Relaxed surfaces of InGaI4 (Pnna)

Miller indices refer to the conventional cell with roughly a = 8.3 Å, b = 10.8 Å, c = 10.8 Å. A slab's termination, or an adsorbate's site, needn't be the most stable one. Unless it was free, the lattice is the bulk crystal's, which may come from another functional.

A (102) slab (12 Ga, 48 I and 12 In atoms), relaxed in r2SCAN+rVV10 with the first 36 atoms held:
72
Lattice="10.6824 0 0 0 19.7381 0 0 0 30.2131" pbc="T T F"
I 8.703 12.056 11.715
I 10.15 4.146 12.215
I 4.809 13.964 12.249
In 8.012 15.406 12.16
Ga 0 6.658 12.338
I 1.98 10.838 12.522
I 8.703 8.07 13.146
Ga 0 12.25 13.33
I 5.873 4.945 13.419
In 2.671 3.502 13.508
I 0.532 14.762 13.453
I 1.98 6.853 13.953
I 7.321 18.497 13.988
In 8.012 2.109 14.432
I 0.532 0.667 14.522
I 5.873 10.587 14.487
Ga 5.341 13.099 14.611
I 3.361 17.279 14.795
I 7.321 14.511 15.419
Ga 5.341 18.691 15.603
I 4.809 1.465 15.726
I 10.15 11.386 15.691
In 2.671 9.943 15.781
I 3.361 13.294 16.226
I 8.703 5.2 16.26
In 8.012 8.55 16.705
I 4.809 7.108 16.794
I 10.15 17.029 16.76
Ga 0 19.54 16.883
I 1.98 3.982 17.067
I 8.703 1.214 17.691
Ga 0 5.394 17.875
I 0.532 7.906 17.998
I 5.873 17.827 17.964
In 2.671 16.384 18.053
I 1.98 19.735 18.498
I 8.695 18.845 7.247
I 4.822 1.077 7.662
In 8.051 2.322 7.753
I 2.008 17.697 7.976
Ga 0.038 19.094 8.796
I 0.568 1.855 8.891
I 7.364 5.613 9.492
I 5.882 17.386 9.914
Ga 5.344 0.162 9.975
I 0.534 7.543 10.001
In 8.046 8.835 10.047
I 3.382 4.405 10.225
I 7.341 1.561 10.828
Ga 5.318 5.819 11.063
I 4.814 8.324 11.141
In 2.696 16.892 11.222
I 10.175 18.227 11.167
I 3.415 0.385 11.66
I 7.268 11.667 18.553
I 0.507 13.564 19.046
In 7.986 14.899 18.991
I 5.868 3.728 19.072
Ga 5.364 6.234 19.15
I 3.342 10.491 19.385
I 7.301 7.648 19.988
In 2.637 3.217 20.166
I 10.149 4.509 20.213
Ga 5.338 11.891 20.238
I 4.801 14.405 20.299
I 3.318 6.439 20.721
I 10.115 10.197 21.322
Ga 10.644 12.697 21.417
I 8.674 14.094 22.238
In 2.632 9.731 22.46
I 5.86 10.976 22.551
I 1.988 12.945 22.966

A (100) slab (8 Ga, 32 I and 8 In atoms), relaxed in r2SCAN+rVV10:
48
Lattice="10.6824 0 0 0 10.9062 0 0 0 33.2323" pbc="T T F"
In 8.012 2.727 7.415
I 4.822 1.956 8.411
I 0.52 3.497 8.411
I 8.671 0.585 9.721
I 7.353 4.868 9.721
Ga 0.033 2.023 10.442
Ga 5.308 3.43 10.442
I 1.946 0.493 11.104
I 3.395 4.96 11.104
In 8.012 8.18 11.47
I 5.884 2.005 12.495
I 10.139 3.448 12.495
I 0.541 7.476 12.51
I 4.8 8.883 12.51
In 2.671 2.727 13.619
I 7.337 5.988 13.839
I 8.687 10.371 13.839
Ga 5.33 7.445 14.548
Ga 0.011 8.915 14.548
I 3.38 5.948 15.276
I 1.961 10.411 15.276
In 8.012 2.727 15.457
I 4.808 2.006 16.641
I 0.533 3.447 16.641
I 10.149 7.459 16.591
I 5.874 8.9 16.591
In 2.671 8.18 17.776
I 8.721 0.495 17.956
I 7.302 4.958 17.956
Ga 10.671 1.992 18.684
Ga 5.352 3.462 18.684
I 1.996 0.535 19.393
I 3.346 4.918 19.393
In 8.012 8.18 19.613
I 5.882 2.023 20.723
I 10.142 3.43 20.723
I 0.543 7.458 20.737
I 4.798 8.902 20.737
In 2.671 2.727 21.763
I 7.287 5.946 22.128
I 8.736 10.414 22.128
Ga 5.374 7.476 22.79
Ga 10.649 8.883 22.79
I 3.33 6.039 23.511
I 2.012 10.321 23.511
I 10.163 7.409 24.822
I 5.861 8.95 24.822
In 2.671 8.18 25.818

A (010) slab (4 Ga, 16 I and 4 In atoms), relaxed in r2SCAN+rVV10:
24
Lattice="8.2257 0 0 0 10.9062 0 0 0 25.0224" pbc="T T F"
In 2.857 2.438 7.557
I 5.524 0.484 7.857
I 1.356 10.523 7.939
I 8.13 3.561 9.241
I 4.027 7.492 9.244
Ga 6.23 1.946 9.827
Ga 2.028 8.963 9.884
I 8.21 7.517 10.334
I 4.125 3.357 10.395
I 6.947 0.541 11.831
I 2.792 10.392 11.88
In 5.364 8.224 12.313
In 1.251 2.771 12.709
I 6.905 4.939 13.142
I 2.834 5.995 13.192
I 0.012 8.81 14.628
I 4.097 2.064 14.688
Ga 6.141 3.51 15.138
Ga 2.117 7.399 15.195
I 8.14 2.039 15.778
I 4.017 9.014 15.782
I 5.468 5.069 17.083
I 1.411 5.937 17.165
In 6.97 7.891 17.466

A (011) slab (8 Ga, 32 I and 8 In atoms), relaxed in r2SCAN+rVV10 with the first 22 atoms held:
48
Lattice="8.2257 0 0 0 15.2662 0 0 0 29.603" pbc="T T F"
I 6.9 1.429 12.047
I 1.326 9.063 12.047
Ga 6.169 5.918 12.356
Ga 2.056 13.551 12.356
I 2.787 0.708 12.753
I 5.439 8.341 12.753
I 4.144 4.481 13.019
I 4.082 12.114 13.019
I 8.195 5.225 13.779
I 0.031 12.858 13.779
In 2.892 7.238 14.801
In 5.333 14.871 14.801
I 0.031 1.617 15.824
I 8.195 9.25 15.824
I 4.082 2.361 16.584
I 4.144 9.994 16.584
I 5.439 6.134 16.85
I 2.787 13.767 16.85
Ga 2.056 0.924 17.247
Ga 6.169 8.557 17.247
I 1.326 5.412 17.556
I 6.9 13.046 17.556
In 2.805 15.019 7.648
I 8.124 1.798 8.075
I 0.039 9.374 8.172
I 4.087 10.162 8.938
I 4.099 2.439 8.977
I 2.76 6.284 9.223
I 5.496 13.902 9.209
Ga 6.206 1.075 9.629
Ga 2.075 8.72 9.591
I 6.834 5.565 9.924
I 1.303 13.226 9.913
In 6.927 10.879 10.924
In 1.21 3.777 10.971
In 7.016 3.065 18.632
In 1.298 11.23 18.679
I 1.392 1.277 19.679
I 6.923 8.883 19.69
Ga 2.019 5.766 19.974
Ga 6.151 13.389 20.012
I 5.466 0.558 20.38
I 2.73 8.207 20.394
I 4.126 4.403 20.626
I 4.139 11.946 20.665
I 8.187 12.734 21.431
I 0.101 5.044 21.528
In 5.42 7.089 21.955

A (112) slab (12 Ga, 48 I and 12 In atoms), relaxed in r2SCAN+rVV10 with the first 30 atoms held:
72
Lattice="13.4824 0 0 -3.4454 16.9956 0 0 0 28.3795" pbc="T T F"
In 1.371 3.258 11.674
I 11.376 2.019 11.769
I 2.378 6.554 11.812
I 11.105 7.443 12.385
I 2.107 11.979 12.429
In -1.371 10.74 12.524
I 4.672 2.983 12.845
I 8.491 15.053 13.128
I 8.061 0.055 13.412
Ga 9.719 1.993 13.733
I 8.595 4.296 13.702
Ga 7.996 10.491 13.733
I 7.182 8.055 13.828
In 3.881 9.256 13.765
I -0.963 14.088 13.935
I 5.982 11.906 14.444
I 1.282 0.944 14.551
Ga -1.255 7.006 14.646
Ga -2.977 15.503 14.646
In 1.138 16.738 14.615
I -0.132 4.703 14.678
I 0.403 8.944 14.968
I 10.01 10.941 15.252
I 3.792 6.016 15.534
In 6.39 15.255 15.856
I 10.842 1.556 15.995
I 2.912 14.016 15.951
I 6.086 2.445 16.567
I 10.571 6.98 16.611
In 7.093 5.741 16.706
I 0.161 15.946 7.055
I 2.884 7.11 7.616
I 2.525 12.482 8.233
In 3.393 15.655 8.392
I 3.492 3.048 8.931
I -0.411 5.066 9.263
Ga -0.568 15.489 9.441
Ga 1.255 7.048 9.52
I 0.03 9.305 9.638
I -1.403 13.05 9.659
I 7.516 2.081 9.802
In 8.978 14.163 9.971
I -2.553 16.933 10.196
I 6.306 5.935 10.33
Ga 3.73 11.986 10.437
Ga 5.464 3.524 10.455
In 9.522 4.745 10.544
I 4.902 9.743 10.474
I 5.351 13.991 10.746
I 1.451 15.927 10.974
I 8.805 10.99 11.328
I 9.696 15.004 17.051
I 3.568 10.067 17.405
I -0.333 12.003 17.633
In 12.425 4.253 17.835
Ga 3 5.475 17.924
Ga 1.289 14.008 17.943
I 0.116 16.251 17.906
I 2.158 3.063 18.05
I 7.571 9.061 18.184
In 9.522 11.831 18.408
I 0.948 6.917 18.577
I 6.421 12.944 18.72
I 4.988 16.69 18.742
Ga 7.209 1.95 18.859
Ga 5.587 10.505 18.939
I 8.875 3.933 19.116
I 4.972 5.951 19.449
In 1.626 10.339 19.987
I 2.494 13.512 20.146
I 5.58 1.889 20.764
I 4.858 10.049 21.324

A (210) slab (12 Ga, 48 I and 12 In atoms), relaxed in r2SCAN+rVV10 with the first 38 atoms held:
72
Lattice="10.9062 0 0 0 22.8935 0 0 0 30.0516" pbc="T T F"
I 10.401 0.631 12.58
I 0.505 12.078 12.58
I 7.457 3.441 12.887
I 3.449 14.888 12.887
I 4.948 6.569 13.137
Ga 3.495 8.679 13.107
I 4.948 10.789 13.077
I 5.958 18.016 13.137
Ga 7.411 20.126 13.107
I 5.958 22.236 13.077
I 3.449 2.47 13.327
I 7.457 13.917 13.327
I 0.505 5.28 13.633
I 10.401 16.726 13.633
In 8.18 6.487 14.846
In 2.727 17.934 14.846
I 8.902 9.925 14.864
I 2.004 21.372 14.864
Ga 1.958 3.694 15.026
Ga 8.948 15.141 15.026
In 8.18 0.902 15.205
I 2.004 8.91 15.188
In 2.727 12.349 15.205
I 8.902 20.357 15.188
I 0.505 2.109 16.419
I 10.401 13.556 16.419
I 3.449 4.918 16.725
I 7.457 16.365 16.725
I 4.948 0.82 16.915
Ga 7.411 10.157 16.945
I 5.958 12.267 16.915
Ga 3.495 21.603 16.945
I 5.958 8.047 16.975
I 4.948 19.493 16.975
I 7.457 3.948 17.165
I 3.449 15.395 17.165
I 10.401 6.757 17.471
I 0.505 18.204 17.471
I 1.785 18.555 7.299
In 2.616 15.11 7.428
I 4.943 20.783 9.144
I 4.804 16.586 9.294
Ga 3.407 18.772 9.25
I 3.403 12.484 9.43
I 7.494 0.984 9.487
I 10.446 3.857 9.852
I 0.526 15.322 9.856
I 2.015 8.425 11.014
I 8.871 19.887 11.036
Ga 8.944 2.232 11.13
In 2.609 5.107 11.116
Ga 1.97 13.625 11.216
In 8.162 16.492 11.179
I 2.037 18.992 11.436
In 2.866 22.243 11.592
In 8.04 19.486 18.46
I 8.869 22.737 18.616
Ga 8.936 5.21 18.836
In 2.744 2.343 18.873
In 8.297 13.728 18.936
Ga 1.962 16.604 18.921
I 8.891 10.411 19.037
I 2.036 21.842 19.016
I 10.38 3.514 20.196
I 0.46 14.979 20.2
I 7.503 6.351 20.621
I 3.413 17.851 20.565
Ga 7.499 0.064 20.801
I 6.102 2.249 20.758
I 5.964 20.946 20.908
In 8.291 3.726 22.624
I 9.121 0.28 22.752

A (110) slab (8 Ga, 32 I and 8 In atoms), relaxed in r2SCAN+rVV10 with the first 18 atoms held:
48
Lattice="10.9062 0 0 0 13.4824 0 0 0 27.9747" pbc="T T F"
In 8.18 8.899 11.391
I 5.958 1.546 11.729
Ga 1.958 6.273 12.358
Ga 7.411 13.014 12.358
I 5.958 11 12.987
In 8.18 3.647 13.325
I 3.449 7.93 13.638
I 2.004 1.227 13.687
I 10.401 9.905 13.83
I 0.505 5.15 14.144
I 8.902 0.346 14.287
I 7.457 7.125 14.336
In 2.727 11.408 14.65
I 4.948 4.055 14.987
Ga 3.495 2.041 15.617
Ga 8.948 8.782 15.617
I 4.948 0.027 16.246
In 2.727 6.156 16.584
I 10.394 5.009 7.342
I 1.771 9.769 7.273
I 7.432 2.148 7.796
In 2.489 6.477 8.196
I 4.917 12.461 8.362
Ga 8.909 3.774 9.028
Ga 3.426 10.522 9.067
I 4.854 8.485 9.708
In 2.92 1.012 10.274
I 7.453 5.444 10.389
I 8.863 12.208 10.428
I 0.526 7.478 10.598
I 10.377 2.649 10.84
I 3.41 4.625 11.042
I 2.048 11.406 11.088
I 8.859 3.649 16.887
I 7.496 10.43 16.933
I 0.529 12.407 17.134
I 10.38 7.578 17.376
I 2.043 2.848 17.546
I 3.453 9.611 17.585
In 7.987 0.561 17.7
I 6.052 6.57 18.267
Ga 7.48 4.534 18.908
Ga 1.998 11.282 18.947
I 5.989 2.594 19.612
In 8.417 8.579 19.779
I 3.474 12.907 20.179
I 0.513 10.047 20.633
I 9.136 5.287 20.702

A (120) slab (12 Ga, 48 I and 12 In atoms), relaxed in r2SCAN+rVV10 with the first 34 atoms held:
72
Lattice="10.9062 0 0 0 19.6153 0 0 0 29.6554" pbc="T T F"
I 0.505 3.272 11.65
In 8.18 4.961 11.923
I 7.457 1.345 12.125
I 2.004 11.205 12.159
I 4.948 14.304 12.445
I 5.958 7.474 12.731
I 8.902 10.573 13.017
I 3.449 0.818 13.051
In 2.727 16.816 13.253
I 10.401 18.506 13.526
Ga 1.958 2.806 13.708
Ga 3.495 12.614 13.708
I 10.401 6.721 13.889
In 2.727 8.411 14.163
I 3.449 4.794 14.365
I 8.902 14.654 14.398
I 5.958 17.754 14.685
I 4.948 10.923 14.97
I 7.457 4.267 15.291
I 2.004 14.023 15.257
In 8.18 0.651 15.492
I 0.505 2.34 15.766
Ga 8.948 6.255 15.948
Ga 7.411 16.063 15.948
I 0.505 10.171 16.129
In 8.18 11.86 16.403
I 7.457 8.244 16.605
I 2.004 18.103 16.638
I 4.948 1.588 16.925
I 5.958 14.372 17.21
I 3.449 7.716 17.531
I 8.902 17.472 17.497
In 2.727 4.1 17.732
I 10.401 5.79 18.006
I 0.148 15.856 7.373
I 1.799 4.361 7.761
I 4.929 7.259 7.911
I 3.367 13.457 8.578
In 3.028 9.838 9.079
Ga 3.439 5.649 9.22
Ga 1.83 15.411 9.171
I 10.366 19.561 9.383
In 2.531 1.431 9.758
I 3.328 17.42 9.842
I 8.924 7.81 9.881
I 5.948 10.846 10.213
I 4.893 3.951 10.482
I 7.456 17.016 10.784
I 2.081 7.143 10.854
In 8.24 13.773 11.222
I 0.55 14.932 11.412
Ga 8.98 18.981 11.431
Ga 7.439 9.144 11.457
Ga 1.927 9.695 18.224
I 10.356 13.745 18.243
Ga 3.467 19.532 18.199
In 2.666 14.903 18.434
I 8.825 1.918 18.801
I 3.45 11.66 18.872
I 6.013 5.11 19.174
I 4.958 17.831 19.442
I 1.983 1.252 19.774
I 7.578 11.257 19.814
In 8.375 7.63 19.897
I 0.54 9.116 20.272
Ga 7.467 3.412 20.436
Ga 9.077 13.266 20.484
In 7.878 18.838 20.577
I 7.539 15.219 21.077
I 5.978 1.803 21.745
I 9.107 4.7 21.894
I 10.759 12.82 22.282

A (121) slab (12 Ga, 48 I and 12 In atoms), relaxed in r2SCAN+rVV10 with the first 30 atoms held:
72
Lattice="13.6604 0 0 3.7542 16.93 0 0 0 28.1233" pbc="T T F"
I 8.312 0.661 11.314
I 2.173 5.528 11.625
I 11.859 3.609 11.93
I 9.309 10.031 12.049
I 5.336 8.111 12.354
I 12.857 12.978 12.666
I 13.319 8.786 12.903
I 5.029 2.737 13.002
I 7.213 15.905 13.18
In 9.55 13.082 13.641
In 16.38 13.082 13.641
I 6.027 12.106 13.738
I 15.196 16.579 13.728
Ga 9.032 0.543 13.77
Ga 10.91 9.008 13.77
Ga 3.429 1.261 14.354
I 1.019 2.155 14.395
I 10.189 6.628 14.386
Ga 5.306 9.726 14.354
In 6.666 5.652 14.483
In 13.496 5.652 14.483
I 9.003 2.83 14.944
I 11.187 15.997 15.121
I 2.896 9.949 15.22
I 3.359 5.756 15.457
I 10.88 10.623 15.769
I 6.906 8.703 16.074
I 4.356 15.126 16.193
I 14.043 13.206 16.498
I 4.15 1.143 16.81
I 3.173 12.294 7.189
I 14.286 4.886 7.866
I 10.155 3.047 8.195
I 4.642 3.79 8.769
I 13.71 14.636 8.877
I 12.186 10.8 9.03
Ga 4.053 12.252 9.529
Ga 2.228 3.932 9.586
I 10.994 7.003 9.587
I 6.472 11.37 9.551
In 14.289 7.965 9.694
In 7.666 8.119 9.867
Ga 10.263 4.593 10.197
Ga 12.162 13.088 10.175
I 9.73 13.956 10.248
In 11.542 0.395 10.346
I 1.54 1.538 10.258
In 4.773 0.656 10.409
I 4.108 14.567 10.719
I 7.879 4.935 11.149
I 2.526 10.824 11.068
I 8.337 13.799 16.974
I 13.69 7.91 17.055
I 12.108 4.167 17.404
In 7.688 1.148 17.714
In 0.919 1.409 17.777
I 10.921 0.266 17.865
I 6.486 4.778 17.875
Ga 4.054 5.646 17.949
Ga 5.952 14.141 17.926
In 8.549 10.616 18.256
In 15.587 10.769 18.429
I 5.221 11.731 18.537
Ga 13.987 14.802 18.538
Ga 12.163 6.482 18.595
I 9.744 7.364 18.572
I 4.03 7.934 19.093
I 2.506 4.098 19.247
I 11.574 14.944 19.355
I 6.06 15.687 19.929
I 15.59 13.848 20.257
I 13.043 6.44 20.935

A (111) slab (8 Ga, 32 I and 8 In atoms), relaxed in r2SCAN+rVV10 with the first 24 atoms held:
48
Lattice="13.4824 0 0 5.0185 12.7052 0 0 0 28.468" pbc="T T F"
I 6.086 6.533 11.561
Ga 16.46 9.854 11.831
I 14.446 11.425 12.036
In 9.835 2.346 12.267
In 12.344 8.699 12.267
I 15.645 7.585 12.722
I 6.357 1.208 12.765
I 4.991 10.779 13.117
I 13.136 2.473 13.463
I 8.866 8.8 13.505
I 3.577 3.994 13.84
Ga 7.209 6.864 13.84
Ga 4.7 1.83 14.628
I 8.332 4.7 14.628
I 12.255 6.222 15.005
I 8.061 12.599 14.963
I 11.936 10.62 15.351
I 9.746 1.109 15.746
I 5.552 7.487 15.703
In 15.556 6.348 16.201
In 18.066 12.7 16.201
I 15.965 9.975 16.432
Ga 13.95 11.545 16.637
I 5.823 2.162 16.907
I 11.49 4.733 7.234
I 8.626 7.475 8.38
Ga 9.795 5.264 8.996
I 8.101 3.338 9.367
I 17.211 9.511 9.416
I 11.963 1.255 9.744
I 14.776 4.441 10.149
In 7.019 9.548 10.564
In 4.465 3.356 10.686
I 2.516 0.629 10.891
Ga 13.939 2.189 11.02
I 10.873 5.538 11.355
I 14.518 3.156 17.114
Ga 11.452 6.505 17.448
I 9.393 8.065 17.577
In 7.444 5.338 17.782
In 9.909 11.851 17.904
I 10.616 4.253 18.319
I 13.429 7.44 18.724
I 3.809 5.356 19.101
I 13.199 11.889 19.052
Ga 2.114 3.43 19.472
I 3.284 1.22 20.088
I 13.902 3.961 21.234

A (012) slab (12 Ga, 48 I and 12 In atoms), relaxed in r2SCAN+rVV10 with the first 41 atoms held:
72
Lattice="8.2257 0 0 0 23.9875 0 0 0 31.0099" pbc="T T F"
Ga 6.169 19.919 11.497
I 0.031 8.42 11.698
I 5.439 17.495 11.891
In 5.333 10.653 12.027
In 1.221 22.647 12.027
I 5.439 3.812 12.162
I 0.031 12.887 12.356
Ga 6.169 1.388 12.557
I 4.082 13.834 12.84
I 1.326 17.036 12.791
I 4.144 0.236 13.643
I 6.9 21.022 13.692
Ga 2.056 12.683 13.925
I 8.195 1.184 14.126
I 2.787 10.259 14.32
In 2.892 3.417 14.455
In 7.005 15.411 14.455
I 2.787 20.563 14.591
I 8.195 5.65 14.784
Ga 2.056 18.138 14.985
I 6.9 9.799 15.219
I 4.144 6.598 15.268
I 1.326 13.785 16.12
I 4.082 16.987 16.071
Ga 6.169 5.446 16.354
I 0.031 17.935 16.555
I 5.439 3.022 16.748
In 1.221 8.174 16.884
In 5.333 20.168 16.884
I 5.439 13.326 17.019
I 0.031 22.401 17.213
Ga 6.169 10.902 17.414
I 1.326 2.563 17.648
I 4.082 23.348 17.697
I 6.9 6.549 18.548
I 4.144 9.751 18.499
Ga 2.056 22.197 18.782
I 8.195 10.698 18.983
I 2.787 19.773 19.177
In 7.005 0.938 19.312
In 2.892 12.931 19.312
I 0.099 3.321 7.224
In 5.452 1.281 7.534
I 4.149 4.195 7.998
I 1.406 7.393 7.957
Ga 1.996 3.11 8.945
I 2.665 0.636 9.261
I 2.724 11.022 9.69
In 7.088 5.997 9.757
I 8.095 20.072 9.779
Ga 2.071 8.605 10.118
In 2.761 17.979 10.066
I 6.846 0.281 10.296
I 4.083 21.004 10.383
I 1.273 4.138 11.15
I 4.06 7.428 11.24
I 2.724 6.158 19.312
I 8.155 15.163 19.603
Ga 2.084 3.733 19.863
I 6.816 19.374 20.021
I 4.063 16.088 20.063
I 4.137 2.618 20.85
I 1.327 23.326 20.918
Ga 6.112 14.977 21.17
I 0.038 3.506 21.364
I 5.418 12.532 21.503
In 1.039 17.949 21.828
I 5.398 22.951 21.759
Ga 6.01 20.538 22.243
I 6.744 16.105 23.348
I 4.01 19.345 23.259
I 8.059 20.336 23.778
